Relaxed structures from a DFT study of these cases:
- a 2-atom Sb cluster on bare TiN(111), ending in Ti
- a single Sb adatom on bare TiN(111), ending in Ti
- a 3-atom Sb cluster on bare TiN(111), ending in Ti
- a 4-atom Sb cluster on bare TiN(111), ending in Ti
- a 5-atom Sb cluster on bare TiN(111), ending in Ti
- a 6-atom Sb cluster on bare TiN(111), ending in Ti

They can include metastable forms and reference structures, such as a clean host or a free molecule. Learned potentials proposed many of the starting structures, and made any amorphous part.

A slab (N36O12Sb6Ti48), relaxed in RPBE with the first 48 atoms held:
102
Lattice="10.3475 0 0 -5.1737 8.9612 0 0 0 26.7" pbc="T T F"
O 1.725 0 2
O 6.898 0 2
O -0.862 1.494 2
O 4.311 1.494 2
O 1.725 2.987 2
O 6.898 2.987 2
O -0.862 4.481 2
O 4.311 4.481 2
O -3.449 5.974 2
O 1.725 5.974 2
O -0.862 7.468 2
O 4.311 7.468 2
Ti 3.449 0 2.95
Ti 8.623 0 2.95
Ti 0.862 1.494 2.95
Ti 6.036 1.494 2.95
Ti -1.725 2.987 2.95
Ti 3.449 2.987 2.95
Ti 0.862 4.481 2.95
Ti 6.036 4.481 2.95
Ti -1.725 5.974 2.95
Ti 3.449 5.974 2.95
Ti -4.312 7.468 2.95
Ti 0.862 7.468 2.95
N 0 0 4.17
N 5.174 0 4.17
N 2.587 1.494 4.17
N 7.761 1.494 4.17
N 0 2.987 4.17
N 5.174 2.987 4.17
N -2.587 4.481 4.17
N 2.587 4.481 4.17
N 0 5.974 4.17
N 5.174 5.974 4.17
N -2.587 7.468 4.17
N 2.587 7.468 4.17
Ti 1.725 0 5.389
Ti 6.898 0 5.389
Ti -0.862 1.494 5.389
Ti 4.311 1.494 5.389
Ti 1.725 2.987 5.389
Ti 6.898 2.987 5.389
Ti -0.862 4.481 5.389
Ti 4.311 4.481 5.389
Ti -3.449 5.974 5.389
Ti 1.725 5.974 5.389
Ti -0.862 7.468 5.389
Ti 4.311 7.468 5.389
N 3.451 0.002 6.66
N 8.621 0 6.66
N 0.862 1.494 6.659
N 6.037 1.496 6.66
N -1.723 2.985 6.66
N 3.45 2.989 6.66
N 0.864 4.479 6.66
N 6.036 4.481 6.659
N -1.723 5.972 6.66
N 3.447 5.974 6.66
N 0.863 7.468 6.659
N 6.034 7.468 6.66
Ti 5.176 0.009 7.907
Ti 2.593 1.5 7.907
Ti 7.761 1.493 7.92
Ti 0 2.986 7.932
Ti 5.174 2.987 7.932
Ti -2.58 4.474 7.907
Ti 2.587 4.481 7.92
Ti 0.002 5.965 7.907
Ti 5.165 5.977 7.907
Ti -2.587 7.468 7.905
Ti 2.586 7.468 7.932
Ti 5.165 8.959 7.907
N -3.442 5.987 9.126
N -0.876 7.468 9.126
N -3.442 8.949 9.126
N -0.871 1.513 9.165
N 4.316 1.501 9.186
N 1.713 3.005 9.165
N 6.886 2.97 9.164
N -0.858 4.473 9.186
N 4.303 4.462 9.165
N 1.745 5.977 9.165
N 4.303 7.468 9.186
N 1.745 8.959 9.165
Ti 8.622 0.003 10.323
Ti 0.868 1.485 10.265
Ti 6.039 1.494 10.322
Ti 3.448 2.989 10.322
Ti 8.621 2.986 10.322
Ti 0.865 4.482 10.323
Ti 6.041 4.49 10.265
Ti -1.729 5.982 10.312
Ti 3.449 5.972 10.322
Ti -4.303 7.468 10.312
Ti 0.852 7.468 10.265
Ti -1.729 8.954 10.312
Sb 0.022 2.94 12.549
Sb 5.2 3.033 12.549
Sb 2.535 7.464 12.549
Sb 1.626 0.17 12.635
Sb 6.8 5.807 12.635
Sb -0.666 7.466 12.635

A slab (N36O12Sb6Ti48, net moment 3.6 μB), relaxed in r2SCAN+rVV10 with the first 48 atoms held:
102
Lattice="10.3475 0 0 -5.1737 8.9612 0 0 0 26.7" pbc="T T F"
O 1.725 0 2
O 6.898 0 2
O -0.862 1.494 2
O 4.311 1.494 2
O 1.725 2.987 2
O 6.898 2.987 2
O -0.862 4.481 2
O 4.311 4.481 2
O -3.449 5.974 2
O 1.725 5.974 2
O -0.862 7.468 2
O 4.311 7.468 2
Ti 3.449 0 2.95
Ti 8.623 0 2.95
Ti 0.862 1.494 2.95
Ti 6.036 1.494 2.95
Ti -1.725 2.987 2.95
Ti 3.449 2.987 2.95
Ti 0.862 4.481 2.95
Ti 6.036 4.481 2.95
Ti -1.725 5.974 2.95
Ti 3.449 5.974 2.95
Ti -4.312 7.468 2.95
Ti 0.862 7.468 2.95
N 0 0 4.17
N 5.174 0 4.17
N 2.587 1.494 4.17
N 7.761 1.494 4.17
N 0 2.987 4.17
N 5.174 2.987 4.17
N -2.587 4.481 4.17
N 2.587 4.481 4.17
N 0 5.974 4.17
N 5.174 5.974 4.17
N -2.587 7.468 4.17
N 2.587 7.468 4.17
Ti 1.725 0 5.389
Ti 6.898 0 5.389
Ti -0.862 1.494 5.389
Ti 4.311 1.494 5.389
Ti 1.725 2.987 5.389
Ti 6.898 2.987 5.389
Ti -0.862 4.481 5.389
Ti 4.311 4.481 5.389
Ti -3.449 5.974 5.389
Ti 1.725 5.974 5.389
Ti -0.862 7.468 5.389
Ti 4.311 7.468 5.389
N 3.449 0 6.627
N 8.622 0.003 6.622
N 0.865 1.498 6.623
N 6.034 1.497 6.631
N -1.724 2.988 6.627
N 3.455 2.984 6.635
N 0.869 4.482 6.627
N 6.036 4.473 6.635
N -1.729 5.975 6.623
N 3.451 5.972 6.633
N 0.86 7.47 6.622
N 6.031 7.462 6.626
Ti 0.003 0.004 7.849
Ti -0.005 5.973 7.849
Ti 5.175 0.007 7.862
Ti 2.583 1.496 7.874
Ti 7.754 1.496 7.862
Ti 0.01 2.988 7.862
Ti 5.178 2.979 7.893
Ti -2.587 4.485 7.874
Ti 2.602 4.475 7.874
Ti 5.171 5.958 7.874
Ti -2.593 7.459 7.862
Ti 2.584 7.472 7.85
N 1.699 0.017 9.079
N 6.895 0.006 9.094
N -0.859 1.5 9.064
N 4.308 1.497 9.11
N 1.737 2.972 9.09
N 6.897 2.992 9.11
N -0.864 4.511 9.08
N 4.309 4.485 9.122
N 1.731 5.958 9.052
N 6.905 5.956 9.089
N -0.869 7.468 9.065
N 4.323 7.454 9.052
Ti 3.431 0.004 10.179
Ti 8.637 0 10.167
Ti 0.845 1.498 10.231
Ti -1.718 3.004 10.178
Ti 3.444 2.984 10.243
Ti 0.865 4.476 10.177
Ti 6.043 4.485 10.243
Ti -1.72 5.991 10.232
Ti -4.309 7.463 10.177
Ti 0.856 7.456 10.169
Ti 6.058 1.458 10.261
Ti 3.426 6.016 10.268
Sb 8.235 1.678 12.423
Sb 1.183 5.793 12.437
Sb 4.742 7.856 12.439
Sb -0.394 8.653 12.421
Sb 2.873 6.967 14.445
Sb 6.629 0.461 14.475

A slab (N36O12Sb6Ti48, net moment 2.2 μB), relaxed in RPBE with the first 48 atoms held:
102
Lattice="10.3475 0 0 -5.1737 8.9612 0 0 0 26.7" pbc="T T F"
O 1.725 0 2
O 6.898 0 2
O -0.862 1.494 2
O 4.311 1.494 2
O 1.725 2.987 2
O 6.898 2.987 2
O -0.862 4.481 2
O 4.311 4.481 2
O -3.449 5.974 2
O 1.725 5.974 2
O -0.862 7.468 2
O 4.311 7.468 2
Ti 3.449 0 2.95
Ti 8.623 0 2.95
Ti 0.862 1.494 2.95
Ti 6.036 1.494 2.95
Ti -1.725 2.987 2.95
Ti 3.449 2.987 2.95
Ti 0.862 4.481 2.95
Ti 6.036 4.481 2.95
Ti -1.725 5.974 2.95
Ti 3.449 5.974 2.95
Ti -4.312 7.468 2.95
Ti 0.862 7.468 2.95
N 0 0 4.17
N 5.174 0 4.17
N 2.587 1.494 4.17
N 7.761 1.494 4.17
N 0 2.987 4.17
N 5.174 2.987 4.17
N -2.587 4.481 4.17
N 2.587 4.481 4.17
N 0 5.974 4.17
N 5.174 5.974 4.17
N -2.587 7.468 4.17
N 2.587 7.468 4.17
Ti 1.725 0 5.389
Ti 6.898 0 5.389
Ti -0.862 1.494 5.389
Ti 4.311 1.494 5.389
Ti 1.725 2.987 5.389
Ti 6.898 2.987 5.389
Ti -0.862 4.481 5.389
Ti 4.311 4.481 5.389
Ti -3.449 5.974 5.389
Ti 1.725 5.974 5.389
Ti -0.862 7.468 5.389
Ti 4.311 7.468 5.389
N 3.448 0 6.659
N 8.622 0.002 6.654
N 0.864 1.497 6.654
N 6.034 1.498 6.664
N -1.724 2.988 6.658
N 3.455 2.984 6.666
N 0.87 4.482 6.659
N 6.037 4.474 6.666
N -1.728 5.975 6.655
N 3.451 5.972 6.667
N 0.861 7.47 6.654
N 6.031 7.462 6.659
Ti 0.003 0.002 7.903
Ti 5.175 0.006 7.915
Ti 2.581 1.496 7.926
Ti 7.754 1.496 7.915
Ti 0.012 2.988 7.916
Ti 5.177 2.982 7.943
Ti -2.586 4.487 7.926
Ti 2.603 4.474 7.929
Ti -0.004 5.973 7.903
Ti 5.172 5.957 7.929
Ti -2.594 7.458 7.916
Ti 2.583 7.474 7.905
N -0.857 1.5 9.144
N 1.73 5.963 9.132
N -0.87 7.467 9.146
N 4.319 7.457 9.132
N 1.7 0.016 9.159
N 6.895 0.006 9.174
N 4.308 1.499 9.183
N 1.739 2.972 9.174
N 6.896 2.993 9.183
N -0.864 4.51 9.159
N 4.311 4.482 9.209
N 6.905 5.955 9.173
Ti 3.436 0.007 10.272
Ti 8.634 0.003 10.27
Ti 0.845 1.494 10.319
Ti -1.723 3.002 10.271
Ti 3.446 2.979 10.331
Ti 0.868 4.48 10.269
Ti 6.046 4.48 10.331
Ti -1.716 5.99 10.319
Ti 0.855 7.46 10.271
Ti 6.034 7.463 10.269
Ti 6.057 1.46 10.352
Ti 3.427 6.014 10.356
Sb 8.226 1.698 12.568
Sb 1.194 5.781 12.58
Sb 4.746 7.84 12.582
Sb -0.407 8.67 12.566
Sb 6.612 0.49 14.694
Sb 2.873 6.966 14.665
